Relaxed surfaces of BaPbAl4B4O14 (P-1)

Miller indices refer to the conventional cell with roughly a = 7.9 Å, b = 5.1 Å, c = 16.3 Å, alpha = 88.0°, beta = 114.7°, gamma = 90.6°. A slab's termination, or an adsorbate's site, needn't be the most stable one. Unless it was free, the lattice is the bulk crystal's, which may come from another functional.

A (10-2) slab (16 Al, 16 B, 4 Ba, 56 O and 4 Pb atoms), relaxed in r2SCAN:
96
Lattice="5.1482 0 0 -0.4693 17.3581 0 0 0 28.5245" pbc="T T F"
O 4.107 5.975 8.084
O 3.859 14.746 8.078
B 2.685 15.454 8.205
B 2.902 6.627 8.29
O 2.815 7.964 8.339
O 1.536 14.697 8.321
O 2.684 16.789 8.358
O 1.818 5.818 8.588
Al 0.057 15.195 9.129
Al 0.272 6.397 9.202
Pb 3.364 3.894 9.312
Ba 2.8 12.588 9.307
B 0.184 9.443 9.499
O 1.354 10.162 9.462
B 0.572 0.866 9.595
O 1.739 1.572 9.56
O 4.123 10.096 9.611
Al 3.083 0.437 9.747
O 4.509 1.534 9.698
O 0.255 8.08 9.676
Al 2.693 8.998 9.717
O 0.126 16.852 9.706
O -0.177 13.994 10.382
O 4.959 5.272 10.467
O 2.692 8.433 11.363
O 2.693 17.187 11.395
Al -0.152 13.417 12.004
O 3.631 3.536 12.076
Al -0.083 4.62 12.078
O 2.379 5.565 12.097
O 3.558 12.331 12.082
O 2.272 14.341 12.106
B 2.419 4.194 12.227
O 1.188 12.249 12.203
B 2.353 12.977 12.25
O 1.254 3.487 12.267
Ba 4.87 9.94 12.508
Pb 4.834 1.25 12.564
Al 2.466 7.232 12.586
Al 2.299 16.006 12.599
O -0.304 14.398 13.416
O 0.817 16.5 13.438
O 4.974 5.621 13.473
O 1.017 7.69 13.532
B -0.157 6.95 13.606
B -0.307 15.721 13.586
O 3.798 7.654 13.721
O 3.614 16.388 13.793
O 3.619 1.884 14.732
O 3.435 10.618 14.804
B 2.392 2.551 14.938
B 2.241 11.322 14.918
O 1.068 10.582 14.993
O 1.267 1.771 15.087
O 2.388 3.874 15.109
O 2.259 12.651 15.051
Al 4.934 2.265 15.925
Al 4.767 11.04 15.939
Ba 2.363 8.332 16.016
Pb 2.399 17.022 15.961
B 4.88 5.295 16.275
O 0.897 6.023 16.321
B -0.334 14.077 16.298
O 0.831 14.785 16.258
O 4.961 3.931 16.418
O 3.675 5.941 16.443
O -0.294 12.707 16.427
Al 2.168 13.652 16.446
O 3.602 14.736 16.449
Al 2.237 4.855 16.52
O 4.54 1.085 17.129
O 4.541 9.838 17.162
O 2.261 4.278 18.143
O 2.274 13 18.058
Al 4.619 0.476 18.778
O 1.958 1.42 18.819
Al 4.54 9.274 18.808
O 1.83 10.192 18.849
O 2.724 16.738 18.827
B 1.982 0.048 18.93
O 3.11 8.176 18.914
B 1.901 8.829 19.026
O 0.346 16.7 18.964
O 0.73 8.11 19.062
Ba 4.433 5.684 19.218
Pb 3.868 14.378 19.213
Al 1.813 11.875 19.323
Al 2.028 3.077 19.396
O 0.267 12.454 19.936
O 4.549 1.483 20.166
O 0.549 3.575 20.204
O 4.418 10.308 20.186
B 4.331 11.645 20.235
B 4.548 2.818 20.32
O 3.374 3.525 20.446
O 3.126 12.297 20.44

A (012) slab (24 Al, 24 B, 6 Ba, 84 O and 6 Pb atoms), relaxed in r2SCAN with the first 48 atoms held:
144
Lattice="7.9722 0 0 1.6338 17.4815 0 0 0 28.3946" pbc="T T F"
O 5.972 2.327 12.267
Al 4.285 2.692 12.34
Al 7.641 2.743 12.392
O 2.749 10.871 12.384
Al 1.054 11.261 12.395
Al 4.415 11.338 12.4
Pb 2.886 8.361 12.822
O 0.34 1.206 13.059
O 3.562 1.211 13.06
O 5.139 9.805 13.063
O 8.279 9.783 13.102
Ba 7.631 17.053 13.092
O 7.998 4.214 13.249
O 3.588 3.97 13.263
O 4.562 6.14 13.289
O 1.289 6.214 13.258
O 8.345 12.569 13.279
O 4.783 12.794 13.267
O 6.021 14.803 13.331
O 9.28 14.758 13.303
B 4.042 5.034 13.923
B 0.825 5.112 13.92
B 8.8 13.626 13.951
B 5.584 13.666 13.968
B 0.463 1.15 14.443
B 3.679 1.11 14.427
B 5.221 9.742 14.471
B 8.438 9.664 14.475
O 7.956 0.018 15.091
O 4.48 1.982 15.128
O 0.918 2.207 15.116
O 4.701 8.635 15.106
O 7.974 8.562 15.137
O 1.265 10.562 15.146
O 5.675 10.806 15.131
O 4.876 17.455 15.063
O 0.984 4.993 15.293
O 4.124 4.971 15.332
O 5.701 13.565 15.334
O 8.923 13.57 15.336
Ba 3.266 15.204 15.302
Pb 6.377 6.415 15.573
Al 4.848 3.438 15.995
Al 8.209 3.515 16
O 6.514 3.905 16.011
Al 1.622 12.033 16.002
Al 4.978 12.084 16.055
O 3.291 12.449 16.128
O 6.728 5.434 8.12
Pb 3.899 10.507 8.144
O 3.613 13.991 8.118
Ba 6.457 1.925 8.473
O 4.345 3.87 8.612
O 1.147 7.075 8.596
O 1.228 12.368 8.619
O 9.116 15.41 8.627
O 6.034 15.565 8.607
O 0.891 3.799 8.656
Al 5.139 5.473 8.683
Al 8.331 5.542 8.656
O 4.18 6.852 8.687
O 5.685 12.3 8.698
Al 2.021 13.953 8.671
Al 5.207 14.085 8.664
O 0.077 0.193 9.12
O 5.127 9.032 9.081
O 4.751 0.36 9.251
O 2.783 8.69 9.321
B 4.151 8.014 9.471
B 9.28 16.449 9.5
B 1.744 7.797 9.573
B 6.209 16.553 9.554
B 0.724 3.791 10.007
B 4.215 3.836 9.967
B 9.091 12.326 9.971
B 5.495 12.341 10.052
O 4.949 4.934 10.542
O 0.618 5.115 10.471
O 1.84 13.452 10.55
O 5.395 13.652 10.495
Ba 2.102 0.525 10.728
O 3.626 2.889 10.712
O 8.478 11.405 10.728
O 0.433 2.735 10.787
O 5.171 11.293 10.825
O 1.361 7.677 10.909
O 6.023 16.241 10.935
O 9.145 16.199 10.894
O 4.347 7.721 10.968
Pb 6.614 9.167 10.958
Al 5.153 6.307 11.654
Al 8.442 6.356 11.707
O 6.792 6.82 11.714
Al 1.967 14.847 11.664
Al 5.23 14.907 11.737
O 3.589 15.359 11.902
O 7.308 16.899 16.492
O 2.471 7.956 16.68
Al 0.821 8.42 16.688
Al 4.11 8.469 16.741
Al 5.667 17.351 16.657
Al 8.929 17.41 16.731
Pb 2.649 5.609 17.436
O 4.916 7.055 17.427
O 7.902 7.099 17.486
O 4.874 16.016 17.46
O 1.752 16.059 17.5
O 4.092 3.483 17.57
O 8.83 12.041 17.607
O 0.785 3.371 17.666
O 5.636 11.887 17.683
Ba 7.161 14.251 17.666
O 7.423 1.324 17.845
O 3.868 1.124 17.899
O 8.645 9.661 17.924
O 4.314 9.842 17.853
B 3.768 2.435 18.343
B 8.144 2.45 18.423
B 5.048 10.94 18.427
B 8.539 10.985 18.388
B 7.519 6.979 18.821
B 4.688 15.704 18.841
B 5.112 6.761 18.923
B 1.617 15.809 18.894
O 6.48 6.086 19.074
O 4.512 14.416 19.143
O 4.136 5.744 19.314
O 9.186 14.583 19.274
Al 4.056 0.691 19.73
Al 7.242 0.823 19.724
O 3.578 2.476 19.696
O 5.083 7.924 19.708
Al 0.932 9.234 19.738
Al 4.124 9.303 19.712
O 8.372 10.976 19.739
O 8.035 2.408 19.776
O 8.116 7.701 19.799
O 4.918 10.906 19.783
O 4.863 16.692 19.787
O 1.78 16.848 19.767
Ba 2.806 12.851 19.922
O 5.65 0.785 20.276
Pb 5.364 4.269 20.25
O 2.535 9.342 20.275
